Relaxed structures from a DFT study of gaseous In(MeCp)Me; name: methyl(methylcyclopentadienyl)indium

They can include metastable forms and fragments. An ion may have rearranged or come apart. Learned potentials proposed many of the starting structures.

The neutral form of In(MeCp)Me (7 C, 10 H and 1 In atoms, doublet), relaxed in ωB97X-D3(BJ):
18
pbc="F F F"
In -1.796 -0.234 0.047
C 0.44 -0.345 -1.324
C 0.856 -0.31 0.028
C 1.683 0.764 0.68
C 0.362 -1.488 0.657
C -0.317 -2.273 -0.324
C -0.287 -1.552 -1.548
H 0.655 0.419 -2.074
H 2.76 0.547 0.583
H 1.5 1.747 0.22
H 1.46 0.845 1.755
H 0.539 -1.775 1.695
H -0.785 -3.244 -0.16
H -0.71 -1.882 -2.498
C -1.616 1.949 0.514
H -2.618 2.357 0.705
H -0.976 2.043 1.402
H -1.15 2.432 -0.356

The cation of In(MeCp)Me (7 C, 10 H and 1 In atoms, charge +1, singlet), relaxed in ωB97X-D3(BJ):
18
pbc="F F F"
In -0.687 -0.418 0.768
C -0.11 1.463 -0.511
C 0.871 0.449 -0.786
C 2.356 0.567 -0.586
C 0.177 -0.65 -1.4
C -1.211 -0.301 -1.528
C -1.388 1.004 -0.979
H 0.098 2.443 -0.078
H 2.823 -0.415 -0.426
H 2.601 1.221 0.262
H 2.808 1.008 -1.489
H 0.643 -1.565 -1.768
H -1.985 -0.916 -1.99
H -2.321 1.567 -0.948
C -1.116 -1.26 2.634
H -1.758 -0.563 3.186
H -1.632 -2.214 2.47
H -0.17 -1.419 3.168

The anion of In(MeCp)Me (7 C, 10 H and 1 In atoms, charge -1, singlet), relaxed in ωB97X-D3(BJ):
18
pbc="F F F"
In -1.932 -0.013 0.477
C 0.18 -0.315 -1.196
C 0.774 -0.439 0.097
C 1.517 0.641 0.843
C 0.675 -1.806 0.471
C 0.047 -2.52 -0.577
C -0.268 -1.604 -1.604
H 0.141 0.604 -1.788
H 2.6 0.628 0.614
H 1.135 1.641 0.582
H 1.414 0.523 1.936
H 1.028 -2.227 1.418
H -0.223 -3.579 -0.558
H -0.787 -1.834 -2.539
C -1.606 2.275 0.447
H -2.591 2.784 0.428
H -1.085 2.606 1.368
H -1.018 2.636 -0.418
